Relaxed structures from a DFT study of Mn on Ga's site at the Ga core of the 90° Shockley partial in GaAs (F-43m)

They can include metastable forms and reference structures, such as a clean host or a free molecule. Learned potentials proposed many of the starting structures, and made any amorphous part.

The defect in the dipole's cell (As288Ga287Mn, charge +2, net moment 4 μB), relaxed in r2SCAN:
576
Lattice="19.6274 -19.6999 0.0151 21.968 19.6999 -0.0305 0 0 16.0337" pbc="T T T"
As 15.681 -13.534 0.011
As 22.617 -13.531 0.006
Ga 18 -12.709 0.01
As 17.971 -10.25 0.007
As 10.986 -10.25 0.021
Ga 20.288 -9.431 0.004
As 20.326 -6.973 0.004
As 27.203 -6.986 -0.001
Ga 29.507 -6.198 0.017
Ga 8.635 -6.061 0.019
Ga 15.707 -6.145 0.003
Ga 22.642 -6.149 0.001
As 15.831 -3.688 -0.002
As 22.764 -3.689 -0.002
As 29.564 -3.742 0.011
As 8.483 -3.567 0.024
Ga 3.798 -2.868 0.01
Ga 18.186 -2.875 0.002
As 18.512 -0.427 0.009
Ga 1.096 0.42 0.015
Ga 7.861 0.473 0.018
As 35.446 2.825 0.002
As 21.138 2.872 -0.005
Ga 16.636 3.744 -0.003
Ga 23.473 3.713 -0.008
Ga 37.756 3.709 -0.013
As 30.602 6.107 0.029
As 16.706 6.178 0.003
As 23.586 6.168 -0.004
Ga 19.003 6.989 -0.004
Ga 25.918 6.985 0.001
Ga 32.94 6.959 -0.001
As 12.134 9.413 -0.013
As 19.023 9.434 0.001
As 25.959 9.451 -0.003
Ga 14.432 10.206 0.025
Ga 21.321 10.263 -0.008
Ga 28.289 10.279 0.01
As 21.282 12.718 -0.011
As 28.275 12.758 -0.006
Ga 16.691 13.463 -0.011
Ga 23.584 13.541 -0.014
As 23.466 15.997 -0.024
Ga 18.851 16.798 -0.021
As 3.439 -0.415 0.062
Ga 30.586 3.621 0.083
As 14.406 12.644 0.067
Ga 31.875 -3.016 0.214
Ga 13.875 0.588 0.23
As 32.432 -0.626 0.723
Ga 11.604 0.57 1.263
As 34.726 -0.619 1.739
As 12.271 -3.605 1.883
As 28.786 -0.474 1.944
Ga 24.323 0.429 1.93
As 10.951 2.908 1.88
Ga 8.697 7.02 1.942
As 16.982 -16.818 2.011
Ga 19.283 -15.982 2.014
As 19.169 -13.532 2.012
As 26.041 -13.496 1.991
Ga 14.472 -12.748 2.015
Ga 21.469 -12.707 2.008
As 14.47 -10.267 2.01
As 21.439 -10.255 2.006
As 28.306 -10.253 1.988
Ga 30.616 -9.504 1.999
Ga 9.821 -9.387 2.026
Ga 16.803 -9.438 2.015
Ga 23.738 -9.427 2.006
As 30.608 -7.079 2.006
As 16.847 -6.971 2.019
As 23.77 -6.977 2.004
As 9.847 -6.89 2.015
Ga 19.181 -6.156 2.011
Ga 26.074 -6.171 1.999
Ga 12.211 -6.07 1.982
As 4.998 -3.672 2.031
As 19.31 -3.695 2.014
As 26.167 -3.715 1.995
Ga 35.107 -3.037 2.007
Ga 14.675 -2.861 2.002
Ga 21.645 -2.859 2
Ga 28.47 -2.931 2.01
As 21.967 -0.41 1.98
Ga 4.614 0.438 2.05
Ga 17.455 0.413 2.032
Ga 39.277 0.431 1.973
As 4.227 2.88 1.996
As 17.707 2.865 2.002
As 24.633 2.875 1.986
Ga 34.154 3.573 2.006
Ga 20.017 3.7 2.001
Ga 27.008 3.673 1.995
Ga 6.473 3.769 1.952
Ga 13.2 3.807 1.955
As 27.088 6.142 1.999
As 34.101 6.073 1.994
As 13.262 6.226 1.996
As 20.126 6.153 2
Ga 29.437 6.946 2.038
Ga 15.571 6.979 2.005
Ga 22.436 6.988 2
As 15.579 9.414 2.023
As 22.474 9.445 1.999
As 29.467 9.436 2.013
Ga 17.872 10.238 2.006
Ga 24.79 10.27 1.999
As 17.834 12.685 2.005
As 24.764 12.732 1.993
Ga 20.119 13.522 1.995
Ga 27.082 13.565 1.999
As 20.006 15.976 1.983
Ga 22.285 16.816 1.981
As 21.97 19.274 1.988
Ga 32.893 -6.302 2.114
Ga 7.31 -2.81 2.06
As 15.148 -0.423 2.061
As 31.706 2.773 2.135
As 32.856 -3.872 2.239
As 7.006 -0.348 2.152
Ga 31.032 0.398 2.45
As 11.661 -0.387 3.626
Ga 11.174 -2.821 3.915
As 38.078 -0.431 3.912
Ga 27.642 0.406 3.9
Ga 35.692 0.415 3.877
Ga 9.871 3.824 3.897
As 9.846 6.245 3.939
As 20.44 -16.822 4.017
Ga 22.723 -15.981 4.016
As 15.676 -13.546 4.015
As 22.615 -13.536 4.013
Ga 17.997 -12.719 4.014
Ga 24.902 -12.711 4.007
As 10.983 -10.264 4.025
As 17.973 -10.262 4.013
As 24.865 -10.269 4.007
Ga 27.159 -9.473 3.997
Ga 13.313 -9.412 4.015
Ga 20.29 -9.44 4.011
As 20.331 -6.983 4.01
As 27.16 -7.042 4.003
As 13.344 -6.931 4.004
Ga 29.469 -6.332 4.01
Ga 22.643 -6.152 4.006
Ga 15.694 -6.13 4.027
Ga 8.673 -6.032 4.021
As 29.461 -3.918 3.998
As 36.238 -3.769 4.03
As 15.801 -3.662 4.036
As 22.762 -3.697 4.001
As 8.688 -3.523 4.013
Ga 3.781 -2.883 4.027
Ga 18.173 -2.862 4.02
Ga 25.076 -2.874 3.996
As 3.468 -0.423 4.024
As 25.342 -0.421 3.971
Ga 1.135 0.428 4.001
Ga 14.001 0.426 4.036
Ga 20.864 0.423 4.014
As 28.146 2.829 4.022
As 14.275 2.88 3.953
As 21.147 2.872 4.001
As 35.415 2.857 3.994
As 7.59 3.016 3.983
Ga 16.582 3.692 3.995
Ga 23.484 3.705 3.994
Ga 37.753 3.698 3.976
As 16.679 6.142 4.009
As 23.593 6.165 3.999
Ga 32.939 6.942 4.007
Ga 12.139 7.025 3.994
Ga 18.983 6.965 4.002
Ga 25.925 6.987 4
As 12.131 9.447 4.006
As 19.013 9.415 4.005
As 25.969 9.456 4
Ga 14.442 10.196 4.035
Ga 21.313 10.252 4.003
Ga 28.301 10.293 4.009
As 21.277 12.707 3.999
As 28.305 12.778 3.997
Ga 16.692 13.481 4.017
Ga 23.579 13.532 3.996
As 23.455 15.987 3.99
Ga 18.852 16.817 3.98
As 18.51 -0.415 4.058
Ga 30.568 3.611 4.131
As 30.595 6.098 4.071
As 14.425 12.623 4.077
Ga 31.669 -3.043 4.242
Ga 7.991 0.626 4.196
As 31.151 -0.639 4.768
Ga 10.4 0.643 5.427
As 28.848 -0.623 5.759
As 34.777 -0.482 5.924
Ga 39.25 0.421 5.925
As 10.928 2.975 5.909
As 16.961 -16.825 6.014
Ga 19.27 -15.993 6.018
As 19.16 -13.541 6.02
As 26.047 -13.496 6.021
Ga 14.51 -12.713 6.022
Ga 21.463 -12.718 6.019
As 21.432 -10.265 6.017
As 28.311 -10.254 6.001
As 14.491 -10.249 6.014
Ga 30.613 -9.48 6.028
Ga 9.819 -9.407 6.031
Ga 16.82 -9.434 6.018
Ga 23.731 -9.439 6.009
As 30.606 -7.052 6.037
As 16.865 -6.975 6.015
As 23.758 -6.991 6.011
As 9.831 -6.914 6.028
Ga 19.195 -6.158 6.015
Ga 26.062 -6.202 6.01
Ga 12.18 -6.085 6.013
As 26.13 -3.756 6.009
As 5.014 -3.696 6.016
As 19.325 -3.701 6.011
As 12.23 -3.59 6.01
Ga 28.428 -3.027 5.984
Ga 7.34 -2.861 6.008
Ga 21.658 -2.864 6.009
Ga 35.079 -2.945 6.016
Ga 14.642 -2.822 6.049
As 21.974 -0.416 6.013
Ga 4.528 0.446 6.032
Ga 24.298 0.439 5.995
As 4.242 2.891 6.005
As 17.686 2.864 6.005
As 24.615 2.883 6.006
Ga 13.234 3.745 5.956
Ga 20.013 3.693 6.002
Ga 26.974 3.698 6
Ga 34.233 3.689 6.036
Ga 6.5 3.769 6.025
As 20.12 6.149 6.006
As 13.255 6.182 5.99
As 27.075 6.159 6.012
As 34.153 6.151 6.01
Ga 8.707 7.013 5.963
Ga 15.559 6.968 6.014
Ga 22.436 6.979 6.003
Ga 29.42 6.969 6.048
As 15.577 9.406 6.037
As 22.472 9.437 6.005
As 29.457 9.446 6.022
Ga 17.873 10.223 6.01
Ga 24.789 10.258 6.004
As 17.843 12.667 6.009
As 24.759 12.72 5.999
Ga 20.121 13.529 6.001
Ga 27.078 13.541 5.998
As 20.007 15.986 5.989
Ga 22.288 16.823 5.992
As 21.979 19.283 5.961
Ga 32.902 -6.29 6.091
As 6.865 -0.418 6.1
Ga 17.334 0.423 6.051
As 31.906 2.823 6.15
As 32.868 -3.857 6.171
As 14.92 -0.36 6.153
Ga 32.55 0.442 6.457
As 10.266 -0.409 7.707
Ga 10.854 -2.837 7.933
As 25.501 -0.42 7.935
Ga 27.896 0.419 7.895
Ga 35.93 0.391 7.879
Ga 9.862 3.805 7.941
As 20.436 -16.823 8.02
Ga 22.721 -15.987 8.026
As 15.681 -13.538 8.029
As 22.623 -13.534 8.02
Ga 18 -12.714 8.027
Ga 24.9 -12.671 8.014
As 10.981 -10.258 8.041
As 17.974 -10.256 8.025
As 24.879 -10.231 8.013
Ga 13.317 -9.432 8.018
Ga 20.291 -9.435 8.021
Ga 27.183 -9.434 8.006
As 13.359 -6.958 7.998
As 20.332 -6.978 8.021
As 27.204 -6.988 8.016
Ga 15.708 -6.156 8.018
Ga 22.647 -6.151 8.017
Ga 29.508 -6.199 8.034
Ga 8.61 -6.134 8.037
As 36.228 -3.795 8.003
As 8.523 -3.666 8.042
As 15.833 -3.695 8.01
As 22.772 -3.692 8.014
As 29.564 -3.742 8.028
Ga 3.823 -2.872 8.031
Ga 18.194 -2.878 8.015
Ga 25.089 -2.862 8.008
As 18.513 -0.429 8.009
As 38.227 -0.438 7.961
Ga 1.126 0.423 8.015
Ga 20.845 0.425 7.997
As 35.444 2.825 8.019
As 7.628 2.903 8.012
As 21.135 2.871 8.009
As 28.182 2.857 7.981
As 14.319 3.013 8.01
Ga 16.638 3.744 8.011
Ga 23.471 3.71 8.007
Ga 37.756 3.707 8.003
As 30.6 6.104 8.047
As 9.841 6.226 7.968
As 16.7 6.18 8.019
As 23.581 6.164 8.013
Ga 12.141 6.994 7.997
Ga 19.002 6.988 8.012
Ga 25.913 6.977 8.017
Ga 32.938 6.953 8.017
As 12.136 9.419 8.005
As 19.023 9.435 8.018
As 25.95 9.439 8.015
Ga 14.434 10.21 8.042
Ga 21.322 10.264 8.009
Ga 28.277 10.258 8.027
As 21.285 12.72 8.006
As 28.255 12.727 8.013
Ga 16.692 13.465 8.006
Ga 23.589 13.543 8.004
As 23.483 16.001 7.993
Ga 18.849 16.798 7.995
As 3.491 -0.414 8.062
Ga 7.943 0.449 8.114
Ga 30.585 3.619 8.101
As 14.407 12.646 8.084
Ga 31.874 -3.016 8.232
Ga 13.961 0.622 8.217
As 32.431 -0.626 8.741
Ga 11.565 0.637 9.475
As 34.725 -0.618 9.756
As 12.246 -3.6 9.885
Ga 24.322 0.429 9.945
As 10.96 2.967 9.933
As 16.984 -16.819 10.024
Ga 19.285 -15.984 10.027
As 19.17 -13.534 10.026
As 26.04 -13.491 10.005
Ga 14.472 -12.752 10.033
Ga 21.471 -12.709 10.023
As 14.471 -10.271 10.028
As 21.441 -10.257 10.022
As 28.308 -10.252 10.008
Ga 30.617 -9.503 10.019
Ga 16.805 -9.443 10.029
Ga 23.74 -9.427 10.021
As 30.608 -7.078 10.024
As 16.85 -6.975 10.032
As 23.772 -6.977 10.021
As 9.831 -6.906 10.042
Ga 19.185 -6.158 10.025
Ga 26.076 -6.172 10.017
Ga 12.184 -6.086 9.973
As 5.031 -3.672 10.045
As 19.318 -3.697 10.024
As 26.168 -3.716 10.014
Ga 35.106 -3.037 10.023
Ga 14.675 -2.852 9.994
Ga 21.651 -2.86 10.012
Ga 28.472 -2.932 10.029
As 28.787 -0.474 9.964
As 21.963 -0.41 9.995
Ga 17.468 0.427 10.022
Ga 39.281 0.431 9.977
As 4.232 2.877 10.014
As 17.704 2.874 10.018
As 24.632 2.874 10.001
Ga 34.154 3.573 10.025
Ga 20.019 3.703 10.015
Ga 27.007 3.671 10.012
Ga 6.473 3.777 9.987
Ga 13.215 3.836 10.015
As 27.086 6.14 10.016
As 34.1 6.073 10.013
As 13.27 6.247 10.022
As 20.125 6.156 10.017
Ga 8.697 7.021 9.97
Ga 15.579 6.989 10.028
Ga 22.436 6.989 10.017
As 15.584 9.422 10.041
As 22.473 9.446 10.016
As 29.463 9.43 10.032
Ga 17.875 10.242 10.024
Ga 24.789 10.27 10.017
As 17.836 12.688 10.022
As 24.765 12.732 10.012
Ga 20.122 13.524 10.011
Ga 27.084 13.564 10.021
As 20.007 15.977 9.997
Ga 22.287 16.816 9.992
As 21.976 19.274 9.981
Ga 9.818 -9.399 10.05
Ga 32.893 -6.301 10.131
Ga 7.355 -2.81 10.089
As 15.145 -0.419 10.081
Ga 4.641 0.433 10.07
Ga 29.435 6.942 10.057
As 7.025 -0.351 10.206
As 31.706 2.772 10.154
As 32.855 -3.871 10.256
Ga 31.032 0.398 10.469
As 11.785 -0.398 11.719
As 38.084 -0.43 11.923
Ga 27.64 0.407 11.918
Ga 35.697 0.415 11.892
As 20.432 -16.823 12.03
Ga 22.715 -15.984 12.031
As 15.677 -13.545 12.032
As 22.613 -13.537 12.027
Ga 17.998 -12.719 12.029
Ga 24.897 -12.705 12.022
As 10.984 -10.26 12.049
As 17.974 -10.261 12.03
As 24.863 -10.265 12.023
Ga 27.158 -9.472 12.015
Ga 13.311 -9.401 12.024
Ga 20.29 -9.439 12.026
As 20.331 -6.982 12.026
As 27.16 -7.041 12.022
As 13.338 -6.915 12.006
Ga 29.47 -6.332 12.028
Ga 22.642 -6.152 12.022
Ga 15.692 -6.124 12.03
As 29.461 -3.918 12.017
As 36.239 -3.769 12.046
As 15.809 -3.656 12.029
As 22.761 -3.696 12.019
Ga 3.776 -2.879 12.029
Ga 18.176 -2.859 12.02
Ga 25.075 -2.874 12.014
Ga 11.212 -2.811 11.96
As 3.438 -0.423 12.017
As 25.338 -0.421 11.988
Ga 1.12 0.425 12.002
Ga 20.852 0.425 12.023
As 28.145 2.83 12.04
As 14.291 2.88 11.987
As 21.146 2.873 12.015
As 35.417 2.857 12.011
As 7.557 3.011 12.006
Ga 16.589 3.696 12.025
Ga 23.483 3.705 12.008
Ga 37.755 3.698 11.992
Ga 9.836 3.816 11.976
As 16.683 6.144 12.029
As 9.845 6.242 11.967
As 23.593 6.166 12.015
Ga 32.94 6.945 12.027
Ga 12.137 7.025 12.026
Ga 18.986 6.966 12.023
Ga 25.926 6.988 12.017
As 12.131 9.448 12.027
As 19.014 9.416 12.023
As 25.971 9.458 12.017
Ga 21.313 10.252 12.021
Ga 28.303 10.299 12.028
As 21.276 12.706 12.016
As 28.31 12.785 12.019
Ga 16.692 13.482 12.034
Ga 23.577 13.531 12.013
As 23.452 15.985 11.999
Ga 18.853 16.817 11.994
Ga 8.676 -6.006 12.053
As 8.702 -3.494 12.062
As 18.49 -0.409 12.071
Ga 14.063 0.421 12.095
Ga 30.568 3.613 12.149
As 30.595 6.1 12.09
Ga 14.442 10.196 12.054
As 14.425 12.623 12.094
Ga 31.67 -3.043 12.26
Ga 8.022 0.621 12.277
As 31.152 -0.638 12.787
Ga 10.257 0.605 13.307
As 28.847 -0.622 13.776
As 34.782 -0.481 13.941
Ga 39.249 0.419 13.941
As 10.939 2.909 13.935
As 16.958 -16.826 14.032
Ga 19.266 -15.993 14.034
As 19.159 -13.54 14.037
As 26.034 -13.485 14.038
Ga 14.51 -12.705 14.037
Ga 21.462 -12.717 14.034
As 21.43 -10.264 14.034
As 28.308 -10.253 14.019
As 14.489 -10.238 14.027
Ga 30.611 -9.48 14.047
Ga 16.818 -9.426 14.031
Ga 23.73 -9.438 14.027
As 16.858 -6.965 14.028
As 23.756 -6.99 14.029
Ga 19.189 -6.152 14.028
Ga 26.06 -6.2 14.027
Ga 12.202 -6.038 14.022
As 26.127 -3.755 14.027
As 4.982 -3.697 14.026
As 19.316 -3.694 14.024
As 12.275 -3.559 14.036
Ga 28.426 -3.027 14.002
Ga 21.65 -2.863 14.024
Ga 35.082 -2.945 14.033
Ga 7.281 -2.807 14.033
Ga 14.658 -2.826 14.045
As 21.961 -0.413 14.028
Ga 24.289 0.441 14.009
As 4.214 2.887 14.023
As 17.696 2.862 14.028
As 24.613 2.885 14.022
Ga 13.227 3.72 13.997
Ga 20.015 3.691 14.021
Ga 26.973 3.701 14.016
Ga 6.465 3.783 14.022
As 20.123 6.148 14.025
As 13.255 6.164 14.01
As 27.077 6.163 14.029
As 34.156 6.152 14.028
Ga 8.699 7.013 13.984
Ga 15.556 6.961 14.035
Ga 22.437 6.979 14.02
As 22.472 9.436 14.023
As 29.463 9.458 14.04
Ga 17.871 10.22 14.027
Ga 24.788 10.258 14.021
As 17.841 12.665 14.026
As 24.757 12.718 14.017
Ga 20.119 13.527 14.017
Ga 27.072 13.549 14.015
As 20.005 15.985 14.004
Ga 22.284 16.824 14.003
As 21.975 19.284 13.974
Ga 9.823 -9.382 14.053
As 30.606 -7.052 14.055
As 9.848 -6.882 14.05
Ga 32.902 -6.29 14.108
As 6.723 -0.393 14.086
Ga 4.447 0.431 14.054
Ga 17.328 0.419 14.086
Ga 34.236 3.69 14.053
Ga 29.422 6.977 14.066
As 15.575 9.4 14.055
As 32.87 -3.857 14.188
As 14.947 -0.367 14.207
As 31.908 2.824 14.167
Ga 32.553 0.443 14.474
As 10.092 -0.404 15.601
As 25.496 -0.418 15.95
Ga 27.893 0.42 15.91
Ga 35.934 0.39 15.898
Ga 9.86 3.782 15.937
As 20.425 -16.824 16.041
Ga 22.709 -15.983 16.038
Ga 24.895 -12.67 16.033
As 24.877 -10.23 16.034
Ga 13.319 -9.415 16.035
Ga 27.18 -9.432 16.022
As 13.36 -6.941 16.016
As 36.23 -3.796 16.02
Ga 25.083 -2.861 16.025
Mn 10.855 -2.748 15.972
As 38.232 -0.438 15.982
Ga 20.839 0.425 16.022
As 7.605 2.925 16.001
As 28.182 2.859 15.997
As 14.351 2.975 16.022
As 9.838 6.211 15.978
Ga 12.136 6.986 16.008
